Relaxed structures from a DFT study of the Si-terminated fluorite CoSi2(111) / B20 CoSi(001) junction

They can include metastable forms and reference structures, such as a clean host or a free molecule. Learned potentials proposed many of the starting structures, and made any amorphous part.

The stack (Co50Si70), relaxed in r2SCAN under constraints:
120
Lattice="6.3539 0 0 -3.177 9.3465 0 0 0 36" pbc="T T F"
Si 2.207 0 6.5
Si 5.384 1.869 6.5
Si 2.207 3.739 6.5
Si -0.97 5.608 6.5
Si 2.207 7.477 6.5
Co 0.074 0 7.302
Co 3.251 1.869 7.302
Co 0.074 3.739 7.302
Co 3.251 5.608 7.302
Co 0.074 7.477 7.302
Si 4.295 0 8.105
Si 1.118 1.869 8.105
Si 4.295 3.739 8.105
Si 1.118 5.608 8.105
Si -2.059 7.477 8.105
Si 0.069 0 9.607
Si 3.246 1.869 9.607
Si 0.069 3.739 9.607
Si 3.246 5.608 9.607
Si 0.069 7.477 9.607
Co 4.29 0 10.409
Co 1.113 1.869 10.409
Co 4.29 3.739 10.409
Co 1.113 5.608 10.409
Co -2.064 7.477 10.409
Si 2.157 0 11.212
Si 5.334 1.869 11.212
Si 2.157 3.739 11.212
Si -1.02 5.608 11.212
Si 2.157 7.477 11.212
Si 4.295 0.017 12.7
Si 1.105 1.866 12.715
Si 4.273 3.756 12.708
Si 1.116 5.587 12.711
Si -2.062 7.47 12.707
Co 5.309 1.905 13.534
Co -1.013 5.606 13.531
Co 2.15 7.474 13.494
Co -1.004 9.337 13.51
Co 2.15 3.712 13.58
Si 0.025 0.024 14.239
Si 0.014 3.741 14.347
Si 3.196 5.606 14.281
Si 0.032 7.473 14.316
Si 3.193 1.84 14.375
Si 2.155 7.538 15.738
Si 5.283 1.923 15.825
Si -1.033 5.612 15.787
Si -0.992 9.308 15.768
Si 2.132 3.661 15.868
Co 0.031 0.101 16.486
Co 3.236 5.68 16.597
Co 0.036 7.441 16.683
Co 3.168 1.706 16.791
Co -0.03 3.768 16.761
Si 1.157 5.593 17.083
Si -2.134 7.594 17.226
Si 4.126 3.748 17.322
Si 1.002 1.856 17.529
Si 1.271 9.216 17.495
Si 2.607 6.577 18.929
Si 2.602 0.569 18.999
Si -0.549 3.521 19.045
Co -2.809 8.932 18.966
Co 0.337 5.704 19.066
Co 3.551 2.655 19.158
Si -1.163 7.359 19.659
Co 1.009 8.261 19.703
Si 5.186 1.145 19.834
Si 2.025 4.229 19.841
Co 1.007 2.004 19.902
Co 4.178 5.119 19.883
Co 3.272 7.339 21.064
Si 1.033 0.116 21.175
Co 3.266 1.084 21.169
Si 4.216 3.26 21.235
Co 0.099 4.206 21.167
Si 1.031 6.381 21.157
Si 1.628 8.877 21.941
Si 1.633 2.677 22.021
Si -1.547 5.807 21.963
Co -0.541 7.995 22.005
Co -0.552 1.762 22.068
Co 2.618 4.913 22.059
Co 3.538 2.678 23.328
Co 0.361 5.803 23.295
Si 2.613 6.776 23.34
Co -2.823 8.895 23.295
Si 2.605 0.523 23.353
Si -0.566 3.655 23.361
Si -1.149 7.351 24.15
Si 5.203 1.102 24.167
Co 1.028 2.016 24.21
Si 2.029 4.239 24.172
Co 4.207 5.145 24.198
Co 1.025 8.246 24.195
Si 1.033 0.132 25.517
Co 3.286 1.107 25.467
Si 4.21 3.248 25.517
Co 0.109 4.223 25.467
Si 1.033 6.363 25.517
Co 3.286 7.338 25.467
Si 1.621 2.67 26.333
Si -1.556 5.785 26.333
Si 1.621 8.901 26.333
Co -0.556 1.769 26.376
Co 2.621 4.884 26.376
Co -0.556 8 26.376
Co 3.538 2.675 27.634
Co 0.361 5.791 27.634
Co -2.816 8.906 27.634
Si 2.613 0.535 27.684
Si -0.564 3.65 27.684
Si 2.613 6.766 27.684
Si 5.203 1.113 28.5
Co 1.026 2.014 28.543
Si 2.026 4.228 28.5
Co 4.203 5.129 28.543
Si -1.151 7.344 28.5
Co 1.026 8.245 28.543

The stack (Co50Si70), relaxed in r2SCAN under constraints:
120
Lattice="6.3539 0 0 -3.177 9.3465 0 0 0 36" pbc="T T F"
Si 2.207 0 6.5
Si 5.384 1.869 6.5
Si 2.207 3.739 6.5
Si -0.97 5.608 6.5
Si 2.207 7.477 6.5
Co 0.074 0 7.302
Co 3.251 1.869 7.302
Co 0.074 3.739 7.302
Co 3.251 5.608 7.302
Co 0.074 7.477 7.302
Si 4.295 0 8.105
Si 1.118 1.869 8.105
Si 4.295 3.739 8.105
Si 1.118 5.608 8.105
Si -2.059 7.477 8.105
Si 0.069 0 9.607
Si 3.246 1.869 9.607
Si 0.069 3.739 9.607
Si 3.246 5.608 9.607
Si 0.069 7.477 9.607
Co 4.29 0 10.409
Co 1.113 1.869 10.409
Co 4.29 3.739 10.409
Co 1.113 5.608 10.409
Co -2.064 7.477 10.409
Si 2.157 0 11.212
Si 5.334 1.869 11.212
Si 2.157 3.739 11.212
Si -1.02 5.608 11.212
Si 2.157 7.477 11.212
Si 1.114 1.863 12.707
Si 4.293 3.757 12.701
Si 1.103 5.607 12.715
Si -2.084 7.495 12.707
Si 1.115 9.327 12.71
Co 5.327 1.867 13.493
Co 2.171 3.733 13.511
Co -1.048 5.645 13.535
Co -1.015 9.344 13.529
Co 2.149 7.453 13.582
Si 0.023 3.764 14.239
Si 0.019 0 14.284
Si 3.207 1.867 14.311
Si 0.014 7.48 14.348
Si 3.19 5.581 14.377
Si 5.331 1.933 15.737
Si 2.143 0.004 15.783
Si 2.183 3.705 15.77
Si -1.074 5.667 15.826
Si 2.131 7.404 15.869
Co 0.024 3.844 16.485
Co 0.061 0.08 16.602
Co 3.21 1.832 16.669
Co 3.164 5.453 16.794
Co -0.03 7.511 16.762
Si 1.158 9.336 17.082
Si 1.045 1.996 17.229
Si -2.229 7.491 17.322
Si 4.435 3.607 17.488
Si 0.997 5.593 17.532
Si 5.782 0.985 18.931
Co 0.371 3.342 18.965
Si 2.607 4.326 19.001
Si -0.551 7.273 19.047
Co 3.513 0.11 19.064
Co 3.552 6.41 19.162
Si 2.014 1.768 19.66
Co 4.19 2.667 19.707
Si -1.168 4.898 19.835
Si 2.024 7.983 19.842
Co 1.007 5.759 19.904
Co -2.178 8.875 19.882
Co 0.095 1.749 21.065
Si 4.206 0.789 21.158
Si 1.033 3.872 21.176
Co 3.265 4.841 21.172
Si -2.139 7.017 21.238
Co 0.097 7.962 21.168
Si 4.804 3.287 21.944
Si 1.628 0.217 21.964
Co 2.635 2.405 22.008
Si 1.631 6.434 22.023
Co -0.554 5.519 22.07
Co 2.617 8.67 22.06
Co 3.536 0.214 23.297
Si 5.789 1.187 23.342
Co 0.352 3.306 23.297
Co 3.536 6.436 23.33
Si 2.604 4.281 23.354
Si -0.568 7.412 23.363
Si 2.026 1.762 24.152
Co 4.201 2.657 24.197
Si -1.153 4.86 24.169
Co 1.026 5.774 24.212
Si 2.027 7.998 24.173
Co -2.149 8.903 24.2
Si 4.208 0.776 25.519
Co 0.107 1.751 25.469
Si 1.031 3.891 25.519
Co 3.284 4.866 25.469
Si -2.146 7.007 25.519
Co 0.107 7.982 25.469
Si 1.619 0.197 26.335
Si 4.796 3.313 26.335
Si 1.619 6.428 26.335
Co 2.619 2.412 26.378
Co -0.558 5.527 26.378
Co 2.619 8.643 26.378
Co 3.536 0.203 27.636
Co 0.359 3.319 27.636
Co 3.536 6.434 27.636
Si 5.788 1.178 27.686
Si 2.611 4.294 27.686
Si -0.566 7.409 27.686
Si 2.024 1.756 28.502
Co 4.201 2.657 28.545
Si -1.153 4.872 28.502
Co 1.024 5.773 28.545
Si 2.024 7.987 28.502
Co -2.153 8.888 28.545

The stack (Co50Si70), relaxed in r2SCAN under constraints:
120
Lattice="6.3539 0 0 -3.177 9.3465 0 0 0 36" pbc="T T F"
Si 2.207 0 6.5
Si 5.384 1.869 6.5
Si 2.207 3.739 6.5
Si -0.97 5.608 6.5
Si 2.207 7.477 6.5
Co 0.074 0 7.302
Co 3.251 1.869 7.302
Co 0.074 3.739 7.302
Co 3.251 5.608 7.302
Co 0.074 7.477 7.302
Si 4.295 0 8.105
Si 1.118 1.869 8.105
Si 4.295 3.739 8.105
Si 1.118 5.608 8.105
Si -2.059 7.477 8.105
Si 0.069 0 9.607
Si 3.246 1.869 9.607
Si 0.069 3.739 9.607
Si 3.246 5.608 9.607
Si 0.069 7.477 9.607
Co 4.29 0 10.409
Co 1.113 1.869 10.409
Co 4.29 3.739 10.409
Co 1.113 5.608 10.409
Co -2.064 7.477 10.409
Si 2.157 0 11.212
Si 5.334 1.869 11.212
Si 2.157 3.739 11.212
Si -1.02 5.608 11.212
Si 2.157 7.477 11.212
Si 1.116 1.886 12.7
Si 4.28 3.735 12.715
Si 1.094 5.625 12.708
Si -2.062 7.456 12.711
Si 1.114 9.339 12.707
Co 5.349 1.86 13.51
Co 2.13 3.774 13.534
Co 2.163 7.475 13.531
Co -1.028 9.344 13.494
Co -1.028 5.581 13.58
Si 3.201 1.894 14.239
Si 3.19 5.61 14.348
Si 0.018 7.476 14.28
Si -3.146 9.343 14.316
Si 0.014 3.709 14.376
Si 2.153 0.061 15.738
Si 5.36 1.83 15.766
Si 2.104 3.792 15.825
Si 2.143 7.483 15.787
Si -1.048 5.531 15.868
Co 3.207 1.971 16.486
Co 0.057 7.55 16.594
Co -3.143 9.312 16.683
Co -0.012 3.575 16.793
Co 3.144 5.639 16.761
Si -2.022 7.463 17.084
Si 4.218 0.116 17.227
Si 0.946 5.617 17.32
Si 1.27 1.74 17.496
Si 4.176 3.726 17.53
Si -0.57 8.45 18.931
Co 3.541 1.458 18.966
Si -0.577 2.444 18.999
Si 2.625 5.395 19.047
Co 3.513 7.577 19.066
Co 0.373 4.53 19.158
Co 1.006 0.788 19.704
Si 2.011 9.233 19.66
Si 2.007 3.019 19.835
Si -1.154 6.103 19.842
Co 4.182 3.877 19.903
Co 0.999 6.994 19.89
Co 0.092 9.214 21.066
Si 4.207 1.99 21.176
Co 0.086 2.958 21.169
Si 1.036 5.134 21.237
Co 3.273 6.08 21.168
Si -2.149 8.255 21.159
Si 1.625 1.405 21.943
Co 5.809 0.524 22.008
Si 4.806 4.551 22.023
Si 1.626 7.682 21.967
Co 2.621 3.637 22.07
Co -0.563 6.788 22.061
Co 3.527 1.423 23.297
Co 0.357 4.553 23.33
Co 3.534 7.678 23.297
Si -0.567 8.651 23.342
Si -0.575 2.399 23.354
Si 2.607 5.53 23.363
Co 1.021 0.774 24.197
Si 2.022 2.977 24.169
Co 4.201 3.891 24.212
Si -1.152 6.114 24.174
Co 1.026 7.02 24.2
Si 2.023 9.226 24.152
Si 4.206 2.008 25.519
Co 0.104 2.983 25.469
Si 1.029 5.124 25.519
Co 3.281 6.098 25.469
Si -2.148 8.239 25.519
Co 0.104 9.214 25.469
Si 1.616 1.43 26.335
Si 4.793 4.545 26.335
Si 1.616 7.661 26.335
Co 5.793 0.529 26.378
Co 2.616 3.644 26.378
Co -0.561 6.76 26.378
Co 3.533 1.436 27.636
Co 0.356 4.551 27.636
Co 3.533 7.667 27.636
Si -0.568 2.41 27.686
Si 2.609 5.526 27.686
Si -0.568 8.641 27.686
Co 1.021 0.774 28.545
Si 2.021 2.989 28.502
Co 4.198 3.89 28.545
Si -1.156 6.104 28.502
Co 1.021 7.005 28.545
Si 2.021 9.22 28.502

The stack (Co50Si70), relaxed in r2SCAN under constraints:
120
Lattice="6.3539 0 0 -3.177 9.3465 0 0 0 36" pbc="T T F"
Si 2.207 0 6.5
Si 5.384 1.869 6.5
Si 2.207 3.739 6.5
Si -0.97 5.608 6.5
Si 2.207 7.477 6.5
Co 0.074 0 7.302
Co 3.251 1.869 7.302
Co 0.074 3.739 7.302
Co 3.251 5.608 7.302
Co 0.074 7.477 7.302
Si 4.295 0 8.105
Si 1.118 1.869 8.105
Si 4.295 3.739 8.105
Si 1.118 5.608 8.105
Si -2.059 7.477 8.105
Si 0.069 0 9.607
Si 3.246 1.869 9.607
Si 0.069 3.739 9.607
Si 3.246 5.608 9.607
Si 0.069 7.477 9.607
Co 4.29 0 10.409
Co 1.113 1.869 10.409
Co 4.29 3.739 10.409
Co 1.113 5.608 10.409
Co -2.064 7.477 10.409
Si 2.157 0 11.212
Si 5.334 1.869 11.212
Si 2.157 3.739 11.212
Si -1.02 5.608 11.212
Si 2.157 7.477 11.212
Si 4.307 0.014 12.688
Si 1.082 1.886 12.695
Si 4.28 3.749 12.685
Si 1.102 5.574 12.726
Si -2.048 7.488 12.709
Co 2.183 0.036 13.533
Co -1.049 5.586 13.538
Co 2.158 7.469 13.482
Co 5.316 1.915 13.586
Co 2.163 3.707 13.588
Si 3.208 1.878 14.244
Si 0.016 7.467 14.244
Si -3.148 9.344 14.197
Si 3.175 5.603 14.316
Si 0.036 3.765 14.363
Si 2.133 7.46 15.736
Si 2.171 0.126 15.812
Si -1.061 5.599 15.816
Si 5.239 1.98 15.886
Si 2.221 3.642 15.888
Co 0.011 0.063 16.424
Co -0.018 7.535 16.502
Co 0.117 3.733 16.731
Co 3.101 5.598 16.68
Si -2.122 7.558 17.131
Si 1.171 9.275 17.097
Si 0.957 5.771 17.316
Si 0.993 1.746 17.41
Co 3.263 1.91 17.381
Si 4.329 3.965 17.557
Co 2.012 4.162 18.665
Co 5.389 0.926 18.884
Si 3.205 6.272 18.947
Si -0.111 3.254 18.987
Co -0.912 7.298 19.019
Si 3.122 0.052 19.089
Co 1.566 1.681 19.696
Si 3.731 2.559 19.651
Si -2.638 8.733 19.659
Co 4.704 4.749 19.84
Si 0.517 5.688 19.789
Co 1.574 7.853 19.877
Co -0.725 2.534 21.046
Co 2.451 5.627 21.047
Si 4.726 0.4 21.111
Si 1.529 3.518 21.069
Si -1.648 6.637 21.135
Co -0.731 8.787 21.124
Si 0.935 0.998 21.898
Co 3.113 1.893 21.933
Si 4.109 4.081 21.931
Si 0.954 7.198 21.95
Co -0.047 4.98 21.988
Co 3.143 8.115 21.988
Co 5.377 0.984 23.231
Co 2.197 4.087 23.225
Co -0.973 7.202 23.249
Si 3.134 0.014 23.285
Si -0.045 3.111 23.278
Si 3.128 6.228 23.282
Co 1.539 1.638 24.124
Si 3.711 2.535 24.085
Co 4.713 4.743 24.129
Si 0.535 5.65 24.103
Co 1.541 7.864 24.132
Si -2.637 8.777 24.097
Si 4.708 0.406 25.446
Co -0.722 2.547 25.397
Si 1.531 3.522 25.446
Co 2.455 5.663 25.397
Si -1.646 6.638 25.446
Co -0.722 8.778 25.397
Si 0.943 0.985 26.263
Co 3.12 1.886 26.306
Si 4.12 4.1 26.263
Co -0.057 5.001 26.306
Si 0.943 7.216 26.263
Co 3.12 8.117 26.306
Si 3.128 0.004 27.614
Co 5.381 0.979 27.564
Si -0.049 3.12 27.614
Co 2.204 4.095 27.564
Si 3.128 6.235 27.614
Co -0.973 7.21 27.564
Si 3.716 2.541 28.43
Si 0.539 5.657 28.43
Si -2.638 8.772 28.43
Co 1.539 1.64 28.473
Co 4.716 4.756 28.473
Co 1.539 7.871 28.473

The stack (Co50Si70), relaxed in r2SCAN under constraints:
120
Lattice="6.3539 0 0 -3.177 9.3465 0 0 0 36" pbc="T T F"
Si 2.207 0 6.5
Si 5.384 1.869 6.5
Si 2.207 3.739 6.5
Si -0.97 5.608 6.5
Si 2.207 7.477 6.5
Co 0.074 0 7.302
Co 3.251 1.869 7.302
Co 0.074 3.739 7.302
Co 3.251 5.608 7.302
Co 0.074 7.477 7.302
Si 4.295 0 8.105
Si 1.118 1.869 8.105
Si 4.295 3.739 8.105
Si 1.118 5.608 8.105
Si -2.059 7.477 8.105
Si 0.069 0 9.607
Si 3.246 1.869 9.607
Si 0.069 3.739 9.607
Si 3.246 5.608 9.607
Si 0.069 7.477 9.607
Co 4.29 0 10.409
Co 1.113 1.869 10.409
Co 4.29 3.739 10.409
Co 1.113 5.608 10.409
Co -2.064 7.477 10.409
Si 2.157 0 11.212
Si 5.334 1.869 11.212
Si 2.157 3.739 11.212
Si -1.02 5.608 11.212
Si 2.157 7.477 11.212
Si 4.28 0.001 12.698
Si 1.109 1.873 12.693
Si 4.262 3.736 12.712
Si 1.113 5.603 12.72
Si -2.052 7.477 12.71
Co 2.154 0.023 13.536
Co 5.325 1.869 13.484
Co -1.035 5.589 13.54
Co 2.172 7.494 13.517
Co 2.133 3.718 13.589
Si 0.037 0.02 14.315
Si 3.207 1.867 14.344
Si -0.002 3.729 14.333
Si 3.176 5.608 14.324
Si 0.024 7.473 14.256
Si 5.323 1.86 15.68
Si 2.201 0.053 15.815
Si -1.089 5.528 15.828
Si 2.151 7.556 15.77
Si 2.122 3.675 15.881
Co 0.023 7.401 16.512
Co 3.115 5.68 16.645
Co 0.028 0.183 16.703
Co 3.379 1.766 16.794
Co -0.133 3.612 16.761
Si -2.047 7.55 17.076
Si 1.01 5.538 17.272
Si 1.214 1.939 17.539
Si 4.08 3.868 17.476
Si 1.124 9.05 17.467
Co 5.356 1.763 18.723
Si 3.1 0.957 19.034
Si 0.094 3.978 19.009
Co -0.859 8.004 19
Co 2.396 4.933 19.064
Si 3.272 6.993 19.108
Si 0.617 0.183 19.609
Si 0.645 6.427 19.761
Co 1.66 8.662 19.783
Co 1.593 2.434 19.878
Si 3.781 3.306 19.867
Co -1.496 5.511 19.977
Co 2.532 0.2 21.102
Si 4.798 1.161 21.124
Co -0.643 3.274 21.1
Si 1.626 4.304 21.19
Co 2.541 6.445 21.182
Si -1.543 7.411 21.186
Si 1.007 1.729 21.98
Co 3.2 2.628 22.049
Si 4.214 4.846 22.021
Si 1.024 7.999 21.97
Co 3.206 8.888 22.009
Co 0.06 5.763 22.06
Si 3.211 0.763 23.341
Co 5.454 1.74 23.285
Si 0.036 3.875 23.343
Co 2.29 4.852 23.315
Co -0.89 7.984 23.303
Si 3.218 7.012 23.354
Si 0.615 0.189 24.15
Co 1.615 2.393 24.193
Si 3.792 3.298 24.167
Co -1.553 5.512 24.199
Si 0.622 6.428 24.165
Co 1.619 8.637 24.193
Co 2.536 0.197 25.462
Si 4.789 1.172 25.512
Co -0.641 3.313 25.462
Si 1.612 4.287 25.512
Co 2.536 6.428 25.462
Si -1.565 7.403 25.512
Si 1.024 1.75 26.328
Si 4.201 4.866 26.328
Si 1.024 7.981 26.328
Co 3.201 2.651 26.371
Co 0.024 5.767 26.371
Co 3.201 8.882 26.371
Co 5.462 1.744 27.629
Co 2.285 4.86 27.629
Co -0.892 7.975 27.629
Si 3.209 0.77 27.679
Si 0.032 3.885 27.679
Si 3.209 7.001 27.679
Si 0.62 0.191 28.495
Co 1.62 2.406 28.538
Si 3.797 3.307 28.495
Co -1.557 5.521 28.538
Si 0.62 6.422 28.495
Co 1.62 8.637 28.538

The stack (Co50Si70), relaxed in r2SCAN under constraints:
120
Lattice="6.3539 0 0 -3.177 9.3465 0 0 0 36" pbc="T T F"
Si 2.207 0 6.5
Si 5.384 1.869 6.5
Si 2.207 3.739 6.5
Si -0.97 5.608 6.5
Si 2.207 7.477 6.5
Co 0.074 0 7.302
Co 3.251 1.869 7.302
Co 0.074 3.739 7.302
Co 3.251 5.608 7.302
Co 0.074 7.477 7.302
Si 4.295 0 8.105
Si 1.118 1.869 8.105
Si 4.295 3.739 8.105
Si 1.118 5.608 8.105
Si -2.059 7.477 8.105
Si 0.069 0 9.607
Si 3.246 1.869 9.607
Si 0.069 3.739 9.607
Si 3.246 5.608 9.607
Si 0.069 7.477 9.607
Co 4.29 0 10.409
Co 1.113 1.869 10.409
Co 4.29 3.739 10.409
Co 1.113 5.608 10.409
Co -2.064 7.477 10.409
Si 2.157 0 11.212
Si 5.334 1.869 11.212
Si 2.157 3.739 11.212
Si -1.02 5.608 11.212
Si 2.157 7.477 11.212
Si 4.279 0.01 12.69
Si 1.118 1.886 12.686
Si 4.277 3.728 12.715
Si 1.102 5.63 12.705
Si -2.055 7.451 12.7
Co 2.153 0.004 13.512
Co 5.353 1.875 13.529
Co 2.124 3.764 13.542
Co 2.162 7.5 13.54
Co -1.022 5.567 13.585
Si 0.043 0.011 14.274
Si 3.202 1.904 14.261
Si 3.201 5.583 14.332
Si -0.015 7.468 14.279
Si 0.026 3.72 14.421
Si 2.11 7.409 15.696
Si 2.078 0.052 15.776
Si 5.368 1.827 15.772
Si 2.139 3.758 15.846
Si -1.049 5.523 15.904
Co 3.238 1.912 16.52
Co -0.034 7.539 16.582
Co 3.167 5.611 16.727
Co 0.05 3.472 16.878
Si -2.136 7.612 17.174
Si 4.238 0.111 17.285
Si 0.944 5.576 17.375
Si 4.211 3.704 17.563
Si 1.389 1.73 17.661
Co 2.051 7.613 17.87
Co 3.646 1.443 19.051
Si -0.467 2.399 19.075
Si 2.773 5.422 19.086
Si -0.373 8.401 19.077
Co 0.542 4.481 19.249
Co -2.513 7.539 19.334
Si 2.18 9.19 19.673
Co 1.163 0.77 19.851
Si 2.179 3.014 19.943
Co 4.344 3.857 19.985
Si -0.921 6.052 19.999
Co 1.205 6.928 20.095
Co 0.335 9.197 21.188
Si 4.397 1.967 21.275
Co 0.26 2.915 21.271
Co 3.486 6.02 21.299
Si -1.893 8.24 21.347
Si 1.245 5.067 21.359
Co 6.015 0.498 22.135
Si 1.828 1.384 22.059
Si -1.344 4.501 22.137
Si 1.854 7.656 22.112
Co 2.831 3.599 22.186
Co -0.333 6.745 22.214
Co 3.735 1.391 23.416
Co 3.757 7.636 23.435
Si -0.367 2.359 23.477
Co 0.567 4.502 23.454
Si 2.821 5.487 23.49
Si -0.339 8.617 23.477
Co 1.237 0.737 24.325
Si 2.236 2.939 24.295
Co 4.413 3.848 24.341
Si -0.933 6.065 24.307
Co 1.251 6.979 24.334
Si 2.24 9.191 24.279
Si 4.422 1.968 25.648
Co 0.321 2.943 25.598
Si 1.245 5.083 25.648
Co 3.498 6.058 25.598
Si -1.932 8.199 25.648
Co 0.321 9.174 25.598
Co 6.01 0.489 26.507
Si 1.833 1.39 26.464
Co 2.833 3.604 26.507
Si -1.344 4.505 26.464
Co -0.344 6.72 26.507
Si 1.833 7.621 26.464
Co 3.75 1.395 27.765
Si -0.352 2.37 27.815
Co 0.573 4.511 27.765
Si 2.825 5.486 27.815
Co 3.75 7.626 27.765
Si -0.352 8.601 27.815
Si 2.237 2.948 28.631
Si -0.939 6.064 28.631
Si 2.237 9.179 28.631
Co 1.238 0.734 28.674
Co 4.414 3.849 28.674
Co 1.238 6.965 28.674

The stack (Co49Si69), relaxed in r2SCAN under constraints:
118
Lattice="6.3539 0 0 -3.177 9.3465 0 0 0 36" pbc="T T F"
Si 2.207 0 6.5
Si 5.384 1.869 6.5
Si 2.207 3.739 6.5
Si -0.97 5.608 6.5
Si 2.207 7.477 6.5
Co 0.074 0 7.302
Co 3.251 1.869 7.302
Co 0.074 3.739 7.302
Co 3.251 5.608 7.302
Co 0.074 7.477 7.302
Si 4.295 0 8.105
Si 1.118 1.869 8.105
Si 4.295 3.739 8.105
Si 1.118 5.608 8.105
Si -2.059 7.477 8.105
Si 0.069 0 9.607
Si 3.246 1.869 9.607
Si 0.069 3.739 9.607
Si 3.246 5.608 9.607
Si 0.069 7.477 9.607
Co 4.29 0 10.409
Co 1.113 1.869 10.409
Co 4.29 3.739 10.409
Co 1.113 5.608 10.409
Co -2.064 7.477 10.409
Si 2.157 0 11.212
Si 5.334 1.869 11.212
Si 2.157 3.739 11.212
Si -1.02 5.608 11.212
Si 2.157 7.477 11.212
Si 4.295 0.01 12.693
Si 1.116 1.847 12.706
Si 4.29 3.758 12.715
Si 1.108 5.615 12.691
Si -2.08 7.457 12.71
Co 5.335 1.874 13.525
Co 2.133 3.745 13.505
Co 2.129 7.489 13.549
Co -1.002 9.302 13.53
Co -1.002 5.616 13.595
Si 3.185 1.873 14.245
Si 0.037 0 14.282
Si 0.006 3.733 14.326
Si 3.189 5.608 14.267
Si 0.034 7.464 14.357
Si 5.318 1.85 15.769
Si 2.088 3.75 15.752
Si 2.11 7.505 15.832
Si -0.957 9.277 15.785
Si -0.987 5.656 15.888
Co 3.152 1.854 16.546
Co 3.163 5.631 16.528
Co -3.055 9.322 16.601
Co -0.016 3.696 16.765
Co 0.107 7.541 17.046
Si 1.045 1.886 17.218
Si 4.173 3.774 17.156
Si -2.136 7.399 17.319
Si 4.348 0.179 17.38
Si 1.068 5.485 17.386
Co 2.12 0.253 18.381
Co 2.256 6.773 18.665
Si 2.916 2.467 18.791
Si 3.079 9.099 18.887
Si -0.635 3.284 18.972
Si 3.623 5.073 19.248
Si 0.435 8.011 19.394
Co 1.428 4.159 19.451
Co -1.741 7.347 19.539
Co 4.521 1.043 19.589
Co -0.909 4.893 20.701
Si 1.375 5.979 20.741
Co 2.309 8.159 20.793
Si -1.74 9.161 20.826
Co 2.333 1.871 20.858
Si 4.522 2.775 21.004
Si 0.787 3.396 21.549
Si 3.977 6.527 21.592
Co -0.202 7.402 21.649
Si 3.973 0.29 21.67
Co -0.182 1.186 21.749
Co 2.983 4.351 21.671
Co 2.05 6.54 22.916
Co 2.063 0.301 22.97
Si 2.961 2.471 23.02
Co -1.093 3.437 22.984
Si -0.186 5.553 22.964
Si 2.993 8.666 23.005
Si 0.391 1.874 23.824
Co 1.392 4.089 23.833
Si 3.564 5 23.797
Co -1.782 7.187 23.838
Si 0.39 8.081 23.8
Co 4.555 0.97 23.859
Co 2.309 1.877 25.111
Co -0.868 4.993 25.111
Co 2.309 8.108 25.111
Si 4.561 2.852 25.161
Si 1.384 5.968 25.161
Si -1.793 9.083 25.161
Si 3.974 0.315 25.977
Co -0.203 1.216 26.02
Si 0.797 3.43 25.977
Co 2.974 4.331 26.02
Si 3.974 6.546 25.977
Co -0.203 7.447 26.02
Co 2.057 0.309 27.278
Si 2.982 2.45 27.328
Co -1.12 3.425 27.278
Si -0.195 5.565 27.328
Co 2.057 6.54 27.278
Si 2.982 8.681 27.328
Si 0.392 1.872 28.144
Si 3.569 4.987 28.144
Si 0.392 8.103 28.144
Co 4.569 0.971 28.187
Co 1.392 4.086 28.187
Co -1.785 7.202 28.187
